Relaxed surfaces of V3Ge7O20 (Cmmm)

Miller indices refer to the conventional cell with roughly a = 6.2 Å, b = 6.2 Å, c = 14.6 Å. A slab's termination, or an adsorbate's site, needn't be the most stable one. Unless it was free, the lattice is the bulk crystal's, which may come from another functional.

A (001) slab with O2H added as an adsorbate (28 Ge, 1 H, 82 O and 12 V atoms, net moment 1 μB), relaxed in r2SCAN+U with the first 36 atoms held:
123
Lattice="-4.3999 4.4192 0 -4.4385 -4.4192 0 0 0 42.1658" pbc="T T F"
O -7.846 -0.995 5.975
O -3.427 -0.995 5.973
O -5.411 0.994 5.969
O -0.991 0.993 5.967
Ge -6.618 2.208 6.333
Ge -2.197 2.207 6.333
V -4.416 -0.002 7.43
V -4.394 4.414 7.43
O -3.113 -3.098 7.646
O -5.742 -1.324 7.646
O -3.093 1.32 7.645
O -5.724 3.096 7.646
O -7.973 -0.868 9.014
O -3.555 -0.867 9.015
O -5.282 0.865 9.016
O -0.863 0.864 9.017
Ge -6.618 2.209 9.087
Ge -2.198 2.208 9.087
O -3.085 -3.071 10.471
O -5.773 -1.348 10.471
O -1.354 -1.348 10.471
Ge -4.419 0 10.469
Ge 0 0 10.469
O -3.066 1.348 10.471
Ge -2.219 -2.21 11.91
O -3.556 -0.867 11.898
O -5.282 0.867 11.898
O -0.863 0.867 11.898
Ge -2.2 2.21 11.91
O -3.537 3.553 11.898
O -3.076 -3.063 13.373
O -5.781 -1.356 13.373
O -1.362 -1.356 13.373
V -4.419 0 13.373
V 0 0 13.373
O -3.057 1.356 13.373
Ge -2.219 -2.21 14.839
Ge -2.2 2.21 14.84
O -7.973 -0.865 14.851
O -3.554 -0.865 14.851
O -5.284 0.865 14.851
O -0.865 0.865 14.851
O -3.087 -3.069 16.278
O -5.771 -1.35 16.278
Ge -4.419 0 16.278
Ge 0 0 16.279
O -3.068 1.35 16.278
O -5.752 3.07 16.278
Ge -2.22 -2.209 17.716
O -7.972 -0.864 17.706
O -3.553 -0.864 17.705
O -5.286 0.864 17.705
O -0.867 0.864 17.706
Ge -2.2 2.21 17.717
O -3.086 -3.063 19.18
O -5.773 -1.356 19.181
V -4.42 0 19.184
V 0 0 19.185
O -3.067 1.356 19.181
O -5.753 3.063 19.18
Ge -2.22 -2.209 20.647
O -7.95 -0.885 20.647
O -3.531 -0.885 20.646
O -5.309 0.886 20.646
O -0.889 0.885 20.647
Ge -2.2 2.21 20.649
O -3.086 -3.062 22.113
O -5.773 -1.356 22.115
V -4.42 0 22.105
V 0 0 22.108
O -3.067 1.357 22.115
O -5.753 3.063 22.113
Ge -2.22 -2.209 23.577
O -7.971 -0.863 23.588
O -3.552 -0.863 23.584
O -5.288 0.864 23.585
O -0.868 0.863 23.588
Ge -2.201 2.21 23.583
O -3.089 -3.067 25.015
O -5.77 -1.352 25.02
Ge -4.42 0 25.006
Ge -0.001 0.001 25.013
O -3.07 1.352 25.02
O -5.751 3.068 25.015
O -7.972 -0.86 26.443
O -3.552 -0.862 26.434
O -5.288 0.863 26.434
O -0.868 0.862 26.443
Ge -2.22 -2.209 26.455
Ge -2.201 2.21 26.47
O -3.083 -3.055 27.919
O -5.777 -1.364 27.932
V -4.421 0 27.897
V -0.001 0.001 27.915
O -3.064 1.365 27.932
O -5.756 3.056 27.918
Ge -2.22 -2.209 29.395
O -7.97 -0.862 29.4
O -3.547 -0.866 29.375
O -5.294 0.867 29.374
O -0.87 0.864 29.4
Ge -2.201 2.209 29.435
O -3.093 -3.071 30.829
Ge -4.421 0.002 30.762
Ge 0 0 30.8
O -5.747 3.073 30.826
O -5.772 -1.353 30.853
O -3.069 1.356 30.853
O -3.551 -0.872 32.185
O -5.298 0.875 32.187
Ge -2.222 -2.204 32.323
O -7.946 -0.883 32.276
O -0.891 0.878 32.269
Ge -6.632 -2.208 32.42
V -4.42 0.009 33.533
O -3.191 -3.15 33.6
V 0 0 33.634
O -5.666 3.147 33.602
O -5.675 -1.263 33.743
O -3.153 1.258 33.733
O -4.468 4.348 35.451
O -8.071 0.752 36.229
H -4.264 -2.927 36.429

A (001) slab with O2H added as an adsorbate (28 Ge, 1 H, 82 O and 12 V atoms, net moment 1 μB), relaxed in r2SCAN+U with the first 36 atoms held:
123
Lattice="-4.3999 4.4192 0 -4.4385 -4.4192 0 0 0 42.1658" pbc="T T F"
O -7.846 -0.995 5.975
O -3.427 -0.995 5.973
O -5.411 0.994 5.969
O -0.991 0.993 5.967
Ge -6.618 2.208 6.333
Ge -2.197 2.207 6.333
V -4.416 -0.002 7.43
V -4.394 4.414 7.43
O -3.113 -3.098 7.646
O -5.742 -1.324 7.646
O -3.093 1.32 7.645
O -5.724 3.096 7.646
O -7.973 -0.868 9.014
O -3.555 -0.867 9.015
O -5.282 0.865 9.016
O -0.863 0.864 9.017
Ge -6.618 2.209 9.087
Ge -2.198 2.208 9.087
O -3.085 -3.071 10.471
O -5.773 -1.348 10.471
O -1.354 -1.348 10.471
Ge -4.419 0 10.469
Ge 0 0 10.469
O -3.066 1.348 10.471
Ge -2.219 -2.21 11.91
O -3.556 -0.867 11.898
O -5.282 0.867 11.898
O -0.863 0.867 11.898
Ge -2.2 2.21 11.91
O -3.537 3.553 11.898
O -3.076 -3.063 13.373
O -5.781 -1.356 13.373
O -1.362 -1.356 13.373
V -4.419 0 13.373
V 0 0 13.373
O -3.057 1.356 13.373
Ge -2.219 -2.21 14.839
Ge -2.2 2.209 14.84
O -7.973 -0.865 14.851
O -3.554 -0.865 14.851
O -5.284 0.865 14.851
O -0.865 0.865 14.851
O -3.087 -3.07 16.278
O -5.771 -1.35 16.278
Ge -4.419 0 16.278
Ge 0 0 16.278
O -3.068 1.349 16.278
O -5.752 3.069 16.278
Ge -2.22 -2.21 17.716
O -7.972 -0.864 17.705
O -3.553 -0.864 17.705
O -5.287 0.863 17.705
O -0.867 0.863 17.705
Ge -2.2 2.209 17.716
O -3.086 -3.064 19.18
O -5.773 -1.357 19.181
V -4.42 -0.001 19.184
V -0.001 -0.001 19.184
O -3.067 1.356 19.18
O -5.753 3.063 19.18
Ge -2.22 -2.21 20.646
O -7.95 -0.886 20.646
O -3.531 -0.886 20.645
O -5.309 0.885 20.645
O -0.89 0.885 20.646
Ge -2.201 2.209 20.648
O -3.087 -3.063 22.112
O -5.773 -1.357 22.114
V -4.42 -0.001 22.105
V -0.001 -0.001 22.107
O -3.068 1.356 22.114
O -5.753 3.062 22.112
Ge -2.22 -2.21 23.577
O -7.972 -0.864 23.587
O -3.552 -0.864 23.585
O -5.288 0.863 23.584
O -0.869 0.862 23.587
Ge -2.201 2.209 23.582
O -3.09 -3.069 25.015
O -5.771 -1.353 25.019
Ge -4.42 -0.001 25.007
Ge -0.001 -0.001 25.011
O -3.07 1.351 25.019
O -5.751 3.067 25.015
O -7.973 -0.862 26.439
O -3.552 -0.865 26.435
O -5.288 0.861 26.434
O -0.869 0.861 26.44
Ge -6.619 2.207 26.457
Ge -2.202 2.21 26.469
O -3.083 -3.059 27.92
O -5.781 -1.362 27.931
V -4.418 -0.002 27.899
V -0.003 0 27.91
O -3.066 1.366 27.93
O -5.757 3.054 27.919
O -3.548 -0.87 29.376
O -5.291 0.866 29.376
O -0.876 0.866 29.389
Ge -6.62 2.207 29.399
Ge -2.204 2.215 29.432
O -3.539 3.554 29.401
Ge -4.422 0.005 30.767
Ge -0.018 0.005 30.788
O -7.489 1.331 30.828
O -5.748 3.061 30.835
O -5.772 -1.352 30.853
O -3.061 1.351 30.852
O -5.288 -3.562 32.249
O -3.543 -0.87 32.172
O -5.293 0.88 32.204
Ge -2.248 -2.225 32.332
O -3.5 3.51 32.281
Ge -6.595 -2.25 32.413
V -4.406 -0.012 33.542
O -3.181 -3.105 33.65
O -1.289 -1.27 33.646
V -4.373 4.313 33.625
O -5.65 -1.284 33.713
O -3.12 1.224 33.715
H -7.189 1.08 35.242
O -8.225 -0.426 35.281
O -7.472 0.479 35.995

A (001) slab with O2H added as an adsorbate (28 Ge, 1 H, 82 O and 12 V atoms, net moment 1 μB), relaxed in r2SCAN+U with the first 36 atoms held:
123
Lattice="-4.3999 4.4192 0 -4.4385 -4.4192 0 0 0 42.1658" pbc="T T F"
O -7.846 -0.995 5.975
O -3.427 -0.995 5.973
O -5.411 0.994 5.969
O -0.991 0.993 5.967
Ge -6.618 2.208 6.333
Ge -2.197 2.207 6.333
V -4.416 -0.002 7.43
V -4.394 4.414 7.43
O -3.113 -3.098 7.646
O -5.742 -1.324 7.646
O -3.093 1.32 7.645
O -5.724 3.096 7.646
O -7.973 -0.868 9.014
O -3.555 -0.867 9.015
O -5.282 0.865 9.016
O -0.863 0.864 9.017
Ge -6.618 2.209 9.087
Ge -2.198 2.208 9.087
O -3.085 -3.071 10.471
O -5.773 -1.348 10.471
O -1.354 -1.348 10.471
Ge -4.419 0 10.469
Ge 0 0 10.469
O -3.066 1.348 10.471
Ge -2.219 -2.21 11.91
O -3.556 -0.867 11.898
O -5.282 0.867 11.898
O -0.863 0.867 11.898
Ge -2.2 2.21 11.91
O -3.537 3.553 11.898
O -3.076 -3.063 13.373
O -5.781 -1.356 13.373
O -1.362 -1.356 13.373
V -4.419 0 13.373
V 0 0 13.373
O -3.057 1.356 13.373
Ge -2.219 -2.21 14.839
Ge -2.2 2.21 14.84
O -7.973 -0.865 14.851
O -3.554 -0.865 14.851
O -5.284 0.865 14.851
O -0.865 0.865 14.851
O -3.087 -3.07 16.278
O -5.771 -1.35 16.278
Ge -4.419 0 16.278
Ge 0 0 16.279
O -3.068 1.35 16.278
O -5.752 3.069 16.278
Ge -2.219 -2.21 17.716
O -7.972 -0.864 17.706
O -3.552 -0.864 17.705
O -5.286 0.864 17.705
O -0.867 0.864 17.706
Ge -2.2 2.21 17.717
O -3.086 -3.063 19.18
O -5.772 -1.356 19.181
V -4.419 0 19.183
V 0 0 19.185
O -3.066 1.356 19.181
O -5.753 3.063 19.18
Ge -2.219 -2.21 20.646
O -7.95 -0.885 20.647
O -3.53 -0.885 20.645
O -5.308 0.885 20.645
O -0.889 0.885 20.647
Ge -2.2 2.209 20.649
O -3.086 -3.063 22.112
O -5.772 -1.357 22.115
V -4.419 0 22.104
V 0 0 22.109
O -3.066 1.356 22.115
O -5.753 3.063 22.112
Ge -2.219 -2.21 23.576
O -7.971 -0.863 23.589
O -3.551 -0.864 23.584
O -5.287 0.864 23.584
O -0.867 0.863 23.589
Ge -2.2 2.209 23.583
O -3.088 -3.068 25.014
O -5.769 -1.352 25.019
Ge -4.419 0 25.004
Ge 0 0 25.016
O -3.069 1.351 25.02
O -5.75 3.068 25.014
O -7.971 -0.861 26.445
O -3.551 -0.863 26.433
O -5.287 0.862 26.433
O -0.868 0.862 26.445
Ge -6.618 2.209 26.452
Ge -2.201 2.21 26.469
V -4.439 -4.418 27.922
O -3.081 -3.056 27.917
O -5.778 -1.363 27.931
V -4.418 -0.002 27.894
O -3.064 1.364 27.932
O -5.756 3.056 27.916
Ge -2.219 -2.208 29.384
O -7.971 -0.859 29.407
O -3.549 -0.871 29.373
O -5.295 0.866 29.371
O -0.864 0.865 29.403
Ge -2.201 2.21 29.433
Ge -4.438 -4.416 30.821
Ge -4.426 0.007 30.758
O -7.48 1.342 30.833
O -3.068 1.35 30.848
O -5.744 3.063 30.82
O -5.776 -1.351 30.855
O -3.541 -0.868 32.161
O -5.299 0.878 32.203
Ge -2.227 -2.201 32.277
O -0.852 0.848 32.262
O -3.525 3.52 32.289
Ge -2.175 2.178 32.409
V -4.402 -0.019 33.533
O -3.215 -3.029 33.677
O -5.655 -1.273 33.717
O -3.119 1.22 33.732
O -5.748 3.055 33.693
V -4.481 4.252 33.688
H -7.081 1.376 34.498
O -8.044 -0.449 35.349
O -7.16 0.253 35.956

A (001) slab with O2H added as an adsorbate (28 Ge, 1 H, 82 O and 12 V atoms, net moment 1 μB), relaxed in r2SCAN+U with the first 36 atoms held:
123
Lattice="-4.3999 4.4192 0 -4.4385 -4.4192 0 0 0 42.1658" pbc="T T F"
O -7.846 -0.995 5.975
O -3.427 -0.995 5.973
O -5.411 0.994 5.969
O -0.991 0.993 5.967
Ge -6.618 2.208 6.333
Ge -2.197 2.207 6.333
V -4.416 -0.002 7.43
V -4.394 4.414 7.43
O -3.113 -3.098 7.646
O -5.742 -1.324 7.646
O -3.093 1.32 7.645
O -5.724 3.096 7.646
O -7.973 -0.868 9.014
O -3.555 -0.867 9.015
O -5.282 0.865 9.016
O -0.863 0.864 9.017
Ge -6.618 2.209 9.087
Ge -2.198 2.208 9.087
O -3.085 -3.071 10.471
O -5.773 -1.348 10.471
O -1.354 -1.348 10.471
Ge -4.419 0 10.469
Ge 0 0 10.469
O -3.066 1.348 10.471
Ge -2.219 -2.21 11.91
O -3.556 -0.867 11.898
O -5.282 0.867 11.898
O -0.863 0.867 11.898
Ge -2.2 2.21 11.91
O -3.537 3.553 11.898
O -3.076 -3.063 13.373
O -5.781 -1.356 13.373
O -1.362 -1.356 13.373
V -4.419 0 13.373
V 0 0 13.373
O -3.057 1.356 13.373
Ge -2.219 -2.21 14.84
Ge -2.2 2.209 14.84
O -3.556 -0.867 14.851
O -5.283 0.867 14.851
O -0.863 0.867 14.851
O -3.537 3.552 14.851
O -3.085 -3.072 16.278
O -5.773 -1.348 16.278
O -1.353 -1.348 16.278
Ge -4.419 0 16.278
Ge 0 0 16.279
O -3.066 1.347 16.278
Ge -2.219 -2.21 17.716
O -3.556 -0.868 17.705
O -5.282 0.867 17.705
O -0.863 0.867 17.706
Ge -2.2 2.209 17.716
O -3.536 3.551 17.706
O -5.776 -1.352 19.181
O -1.357 -1.352 19.18
V -4.419 -0.001 19.183
O -7.481 1.351 19.18
O -3.062 1.35 19.181
V -4.4 4.418 19.186
O -3.534 -0.89 20.645
O -5.304 0.888 20.645
O -0.885 0.888 20.647
Ge -6.619 2.209 20.647
Ge -2.2 2.209 20.648
O -3.515 3.529 20.647
O -5.776 -1.352 22.114
V -4.419 -0.001 22.104
O -7.481 1.35 22.113
O -3.061 1.35 22.114
O -5.757 3.067 22.113
V -4.4 4.418 22.11
O -3.555 -0.87 23.584
O -5.283 0.867 23.584
O -0.863 0.866 23.589
Ge -6.619 2.208 23.578
Ge -2.2 2.208 23.582
O -3.537 3.55 23.589
O -5.773 -1.349 25.019
O -1.354 -1.349 25.016
Ge -4.419 -0.002 25.004
O -7.484 1.346 25.016
O -3.064 1.346 25.019
Ge -4.4 4.417 25.017
O -3.557 -0.869 26.432
O -5.281 0.867 26.432
O -0.861 0.865 26.445
O -3.538 3.549 26.445
Ge -6.619 2.208 26.456
Ge -2.199 2.207 26.467
O -5.784 -1.357 27.929
O -1.364 -1.357 27.919
V -4.42 0 27.892
O -7.473 1.351 27.919
O -3.053 1.353 27.932
V -4.399 4.415 27.923
O -5.295 -3.548 29.407
Ge -6.636 -2.21 29.426
O -3.556 -0.881 29.37
O -5.281 0.873 29.373
Ge -6.619 2.205 29.396
O -3.542 3.544 29.406
O -5.783 -1.347 30.849
O -1.37 -1.331 30.823
Ge -4.417 -0.014 30.751
Ge -0.003 -0.002 30.822
O -7.482 1.341 30.832
O -3.049 1.329 30.852
O -3.569 -0.89 32.203
O -5.253 0.899 32.163
O -5.308 -3.511 32.302
Ge -6.612 2.209 32.322
O -3.553 3.519 32.258
Ge -2.229 2.206 32.391
V -4.465 -0.006 33.518
O -7.507 1.206 33.61
O -5.672 3.143 33.596
V -4.431 -4.411 33.697
O -5.759 -1.189 33.71
O -3.143 1.248 33.804
H -1.885 0.956 34.91
O -5.352 -3.244 35.108
O -0.211 0.018 35.514

A (001) slab (28 Ge, 80 O and 12 V atoms), relaxed in r2SCAN+U with the first 36 atoms held:
120
Lattice="-4.3999 4.4192 0 -4.4385 -4.4192 0 0 0 42.1658" pbc="T T F"
O -7.846 -0.995 5.975
O -3.427 -0.995 5.973
O -5.411 0.994 5.969
O -0.991 0.993 5.967
Ge -6.618 2.208 6.333
Ge -2.197 2.207 6.333
V -4.416 -0.002 7.43
V -4.394 4.414 7.43
O -3.113 -3.098 7.646
O -5.742 -1.324 7.646
O -3.093 1.32 7.645
O -5.724 3.096 7.646
O -7.973 -0.868 9.014
O -3.555 -0.867 9.015
O -5.282 0.865 9.016
O -0.863 0.864 9.017
Ge -6.618 2.209 9.087
Ge -2.198 2.208 9.087
O -3.085 -3.071 10.471
O -5.773 -1.348 10.471
O -1.354 -1.348 10.471
Ge -4.419 0 10.469
Ge 0 0 10.469
O -3.066 1.348 10.471
Ge -2.219 -2.21 11.91
O -3.556 -0.867 11.898
O -5.282 0.867 11.898
O -0.863 0.867 11.898
Ge -2.2 2.21 11.91
O -3.537 3.553 11.898
O -3.076 -3.063 13.373
O -5.781 -1.356 13.373
O -1.362 -1.356 13.373
V -4.419 0 13.373
V 0 0 13.373
O -3.057 1.356 13.373
Ge -2.219 -2.21 14.84
Ge -2.2 2.21 14.84
O -3.556 -0.867 14.851
O -5.283 0.867 14.851
O -0.863 0.867 14.851
O -3.537 3.552 14.851
O -3.085 -3.072 16.278
O -5.773 -1.348 16.278
O -1.353 -1.348 16.278
Ge -4.419 0 16.278
Ge 0 0 16.278
O -3.066 1.348 16.278
Ge -2.219 -2.21 17.716
O -3.556 -0.867 17.705
O -5.283 0.867 17.705
O -0.863 0.867 17.705
Ge -2.2 2.21 17.716
O -3.536 3.552 17.705
O -3.081 -3.068 19.181
O -5.777 -1.351 19.181
O -1.357 -1.351 19.181
V -4.419 0 19.184
V 0 0 19.184
O -3.062 1.351 19.181
Ge -2.219 -2.21 20.648
O -3.534 -0.889 20.646
O -5.304 0.889 20.646
O -0.885 0.889 20.646
Ge -2.2 2.21 20.648
O -3.515 3.53 20.646
O -3.081 -3.068 22.114
O -5.777 -1.351 22.114
O -1.357 -1.351 22.114
V -4.419 0 22.106
V 0 0 22.106
O -3.062 1.351 22.114
Ge -2.219 -2.21 23.581
O -3.555 -0.868 23.586
O -5.283 0.868 23.586
O -0.864 0.868 23.586
Ge -2.2 2.21 23.581
O -3.536 3.551 23.586
O -3.085 -3.071 25.018
O -5.773 -1.348 25.018
O -1.354 -1.348 25.018
Ge -4.419 0 25.008
Ge 0 0 25.008
O -3.065 1.348 25.018
O -3.556 -0.867 26.437
O -5.282 0.867 26.437
O -0.863 0.867 26.437
O -3.537 3.552 26.437
Ge -2.219 -2.21 26.466
Ge -2.2 2.21 26.466
O -3.076 -3.063 27.928
O -5.782 -1.357 27.928
O -1.363 -1.357 27.928
V -4.419 0 27.901
V 0 0 27.901
O -3.056 1.357 27.928
Ge -2.219 -2.209 29.424
O -3.552 -0.871 29.382
O -5.286 0.871 29.382
O -0.867 0.871 29.382
Ge -2.2 2.21 29.424
O -3.533 3.548 29.382
Ge -4.419 0 30.767
Ge 0 0 30.767
O -3.085 -3.071 30.85
O -5.773 -1.348 30.851
O -1.354 -1.348 30.85
O -3.065 1.348 30.85
O -3.544 -0.879 32.21
O -5.294 0.879 32.21
O -0.875 0.879 32.21
O -3.525 3.541 32.21
Ge -2.22 -2.21 32.397
Ge -2.2 2.209 32.397
V -4.42 0.001 33.549
V -0.001 0 33.549
O -5.688 -1.264 33.727
O -1.269 -1.264 33.727
O -7.569 1.263 33.728
O -3.149 1.264 33.727
